Relaxed point defects in Ca11Al14O32 (C2)

Each is one defect in a periodic cell, named by the atoms that it adds and removes. Nearby atoms may have rearranged, and its site needn't be the most stable one. Unless it was free, the lattice is the bulk crystal's, which may come from another functional.

Al in place of one O atom (Al15Ca11O31, charge +4, atomic moments summing to 0.4 μB), loosely relaxed in r2SCAN:
57
Lattice="0.0774 -5.9932 8.4852 0.0774 5.9932 8.4852 -8.4858 -5.9932 -0.0007" pbc="T T T"
Ca -3.035 -1.511 1.168
O -7.146 -5.831 2.01
O -3.241 -3.778 2.116
O -6.167 -3.387 2.883
Al -7.434 -4.55 3.181
O -2.466 0.489 3.72
Al -3.979 -0.146 4.236
Ca -4.235 -3.251 4.274
O -7.36 -5.219 4.797
Ca -7.439 -7.543 5.209
Ca -1.162 1.213 5.464
O -3.722 -1.214 5.617
O -2.133 -3.552 5.768
Al -6.639 -4.779 6.37
O -5.236 -3.757 6.39
Al -2.303 -1.9 6.481
O -0.877 -0.922 6.453
O -6.462 -6.382 7.115
O -8.088 -4.219 7.216
O -3.597 -6.854 7.33
O -6.269 0.622 7.343
Al -5.204 -7.559 7.376
Ca -5.292 -1.581 7.377
Ca -3.337 -4.56 7.597
O -1.231 3.962 7.942
O -2.95 -2.285 8.102
Ca -8.384 -6.318 8.54
Ca -8.346 -0.001 8.484
Al 0.053 2.882 8.508
O -5.328 -8.204 9.004
O -7.07 -2.125 9.058
O -1.939 -5.271 9.362
Ca -5.119 1.452 9.428
O -4.665 -0.854 9.621
Al -3.134 -1.687 9.756
O -0.315 1.795 9.865
O -1.864 -0.519 10.204
Al -6.156 -1.353 10.396
Al -5.963 -7.78 10.621
Al -1.784 1.204 10.613
O -7.349 -6.723 10.708
Al -1.979 -4.42 10.894
O -3.151 -3 11.016
Ca -6.889 -4.526 11.334
O -4.541 -7.138 11.448
O -0.441 -3.77 11.519
O -5.766 -2.314 11.841
Ca -0.745 -1.568 11.997
Al -4.223 -2.964 12.728
O -4.958 -4.708 13.004
O -7.681 -4.105 13.573
Al -0.866 1.327 13.644
O -2.666 -2.641 13.679
O -1.089 -0.315 14.179
Al -6.096 -4.365 14.419
O -5.398 -2.725 14.537
Al -2.125 -1.537 14.973

Al in place of one O atom (Al15Ca11O31, charge -2, atomic moments summing to 0.2 μB), relaxed in r2SCAN:
57
Lattice="0.0774 -5.9932 8.4852 0.0774 5.9932 8.4852 -8.4858 -5.9932 -0.0007" pbc="T T T"
Ca -2.898 -1.362 1.432
O -7.134 -5.796 1.861
O -3.139 -3.738 2.201
O -6.114 -3.457 2.947
Al -7.346 -4.653 3.162
O -2.501 0.234 3.393
Ca -4.198 -3.2 4.231
Al -4.074 0.008 4.251
O -7.203 -5.397 4.743
Ca -7.371 -7.716 5.17
Ca -1.084 1.092 5.332
O -3.742 -1.26 5.478
O -2.213 -3.473 5.606
Al -6.571 -4.883 6.328
O -5.167 -3.874 6.335
Al -2.33 -1.864 6.339
O -0.839 -0.994 6.357
O -6.431 -6.493 7.086
O -8.031 -4.274 7.136
Ca -5.309 -1.603 7.235
Al -5.186 -7.662 7.51
Ca -3.174 -4.592 7.536
O -6.239 0.547 7.48
O -3.664 -6.817 7.69
O -3.03 -2.244 7.921
O -1.165 4.056 8.288
Al -8.39 -3.136 8.431
Ca 0.074 -0.317 8.475
O -7.015 -2.094 8.746
O -5.544 -8.382 9.036
O -1.782 -5.186 9.283
Ca -4.937 1.386 9.327
Al -3.099 -1.654 9.576
O -4.715 -1.01 9.696
O -0.243 1.75 9.745
O -1.912 -0.391 9.853
Al -6.345 -1.435 10.259
Al -6.014 -7.853 10.648
O -7.467 -6.902 10.578
Al -1.695 1.204 10.59
O -2.629 -2.863 10.708
Al -1.889 -4.436 10.84
O -4.597 -7.148 11.41
Ca -7.17 -4.664 11.529
O -6.72 -2.423 11.606
O -0.38 -3.941 11.661
Ca -0.879 -1.64 11.776
O -0.988 0.738 12.157
O -5.619 -5.325 13.065
Al -0.92 1.3 13.803
O -7.807 -4.005 14.021
Al -6.179 -4.522 14.507
Al -3.469 -3.59 14.475
O -5.328 -2.92 14.707
O -1.313 0.064 14.959
Al -2.103 -1.543 15.331
Ca -8.263 -5.966 16.821

Al in place of one Ca atom (Al15Ca10O32, charge +1), loosely relaxed in r2SCAN:
57
Lattice="0.0774 -5.9932 8.4852 0.0774 5.9932 8.4852 -8.4858 -5.9932 -0.0007" pbc="T T T"
Ca -3.123 -1.586 1.171
O -7.149 -5.849 1.919
O -3.118 -3.722 2.188
O -6.057 -3.578 2.942
Al -7.351 -4.704 3.216
Ca -4.172 -3.249 4.246
Al -4.185 -0.089 4.23
O -7.288 -5.386 4.817
Ca -7.454 -7.765 5.151
Ca -1.105 1.301 5.386
O -2.234 -3.52 5.523
O -3.73 -1.218 5.519
O -5.215 -3.836 6.339
Al -2.331 -1.931 6.337
O -0.905 -0.947 6.35
Al -6.608 -4.867 6.381
O -3.599 -7.16 7.243
O -8.095 -4.278 7.165
O -6.399 -6.362 7.284
Ca -5.325 -1.641 7.291
Al -5.27 -7.688 7.451
Ca -3.236 -4.707 7.484
O -6.294 0.531 7.528
O -3.006 -2.377 7.935
O -1.276 3.849 8.102
Ca -0.008 -0.338 8.411
Al 0.071 2.8 8.501
O -7.108 -2.071 8.769
O -5.414 -8.279 9.11
O -2.114 -0.113 9.387
O -2.052 -5.267 9.48
Al -3.041 -1.573 9.512
Ca -5.048 1.291 9.456
O -4.725 -1.129 9.708
O -0.198 1.698 9.849
Al -6.365 -1.497 10.286
Al -1.732 1.127 10.566
Al -6.093 -7.958 10.724
O -2.199 -2.492 10.771
Al -1.957 -4.296 10.925
O -7.746 -7.325 10.977
O -4.663 -7.151 11.408
Ca -7.155 -4.684 11.629
O -6.726 -2.495 11.616
O -0.345 -3.877 11.654
Al -0.787 -1.915 11.87
O -1.185 0.346 12.111
O -2.711 -5.126 12.274
O -5.537 -5.254 13.177
O -1.296 -2.236 13.581
Al -0.996 1.185 13.691
O -7.876 -4.154 13.804
Al -6.271 -4.496 14.558
O -5.719 -2.875 14.818
Al -1.88 -1.49 15.07
O -1.261 0.156 15.069
Ca 0.155 0.002 16.947
